Relaxed structures from a DFT study of the gas-phase reaction Hf(CH3O)3Cp + HOSiH2OSiH2OH → Hf(OSiH2OSiH2OH)(CH3O)2Cp + CH3OH; second reactant: a molecular model of a pair of neighbouring silanols, surface modeled: silica

They can include metastable forms and fragments. Learned potentials proposed many of the starting structures.

The products' complex (8 C, 20 H, 1 Hf, 6 O and 2 Si atoms, singlet), relaxed in ωB97X-D3(BJ):
37
pbc="F F F"
Hf 0.378 0.002 -0.501
C 2.816 1.501 -2.017
H 3.697 0.837 -2.093
H 3.185 2.518 -1.79
H 2.332 1.537 -3.012
O 1.941 1.066 -1.025
C 1.066 2.606 1.444
H 1.741 2.893 0.63
H 1.464 2.974 2.403
H 0.068 3.035 1.26
O 1.012 1.179 1.455
C 0.777 -2.736 1.203
H 0.061 -3.378 0.658
H 1.798 -3.007 0.882
H 0.692 -2.974 2.279
O 0.521 -1.372 0.989
C -1.255 -0.711 -2.309
H -2.246 -0.26 -2.286
C -0.116 -0.177 -2.963
H -0.086 0.742 -3.549
C 0.972 -1.06 -2.731
H 1.989 -0.934 -3.099
C 0.517 -2.106 -1.903
H 1.12 -2.937 -1.538
C -0.865 -1.887 -1.635
H -1.508 -2.514 -1.017
O -1.206 1.173 -0.154
H -0.293 -0.817 2.331
Si -2.702 1.298 0.419
H -3.709 1.046 -0.644
H -2.903 2.651 1.004
O -2.986 0.179 1.592
Si -2.364 -0.224 3.047
H -2.741 0.782 4.068
H -2.899 -1.566 3.382
O -0.72 -0.243 3.023
H 0.448 0.882 2.197

The reactants' complex (8 C, 20 H, 1 Hf, 6 O and 2 Si atoms, singlet), relaxed in ωB97X-D3(BJ):
37
pbc="F F F"
Hf 0.123 -0.448 -0.37
C 3.38 -0.516 -0.383
H 3.505 -1.378 -1.065
H 3.842 0.367 -0.862
H 3.941 -0.729 0.544
O 2.036 -0.281 -0.103
C 0.503 -1.357 2.553
H 1.573 -1.114 2.429
H 0.193 -1.049 3.566
H 0.385 -2.454 2.481
O -0.282 -0.698 1.583
C 1.218 2.239 -1.654
H 1.843 2.507 -0.786
H 0.875 3.163 -2.15
H 1.833 1.666 -2.366
O 0.1 1.474 -1.256
C -0.587 -2.835 -0.708
H -0.841 -3.417 0.177
C 0.702 -2.708 -1.283
H 1.616 -3.178 -0.919
C 0.601 -1.839 -2.403
H 1.424 -1.529 -3.047
C -0.75 -1.428 -2.517
H -1.151 -0.734 -3.255
C -1.483 -2.039 -1.467
H -2.546 -1.903 -1.268
O -2.643 0.525 2.406
H -1.771 0.08 2.328
Si -2.66 2.181 2.498
H -4 2.565 2.991
H -1.59 2.632 3.428
O -2.429 2.809 1.012
Si -1.217 2.346 -0.086
H -1.511 3.291 -1.182
H -0.05 2.592 0.812
O -1.775 0.705 -0.195
H -2.406 0.491 0.518

The reactants' complex (8 C, 20 H, 1 Hf, 6 O and 2 Si atoms, singlet), relaxed in ωB97X-D3(BJ):
37
pbc="F F F"
Hf 0.087 0.572 -0.097
C 2.786 -0.906 -0.152
H 3.191 -1.919 -0.32
H 3.403 -0.195 -0.732
H 2.893 -0.663 0.92
O 1.435 -0.85 -0.553
C -2.239 0.3 2.04
H -2.13 1.361 2.315
H -3.302 0.019 2.133
H -1.644 -0.308 2.743
O -1.811 0.098 0.71
C 1.191 1.597 2.79
H 0.415 1.62 3.577
H 1.413 2.642 2.499
H 2.107 1.164 3.231
O 0.767 0.844 1.698
C -0.959 2.549 -1.251
H -2.046 2.62 -1.24
C -0.078 3.068 -0.272
H -0.365 3.62 0.624
C 1.248 2.718 -0.644
H 2.153 2.955 -0.085
C 1.184 1.989 -1.857
H 2.03 1.561 -2.395
C -0.18 1.878 -2.229
H -0.566 1.352 -3.102
O 0.405 -2.936 -2.074
H 0.931 -2.339 -1.499
Si -0.652 -3.983 -1.341
H 0.007 -4.597 -0.158
H -1.006 -5.004 -2.351
O -1.994 -3.175 -0.894
Si -2.03 -1.703 -0.046
H -1.22 -2.144 1.128
H -3.492 -1.54 0.089
O -1.175 -0.831 -1.281
H -0.755 -1.434 -1.923
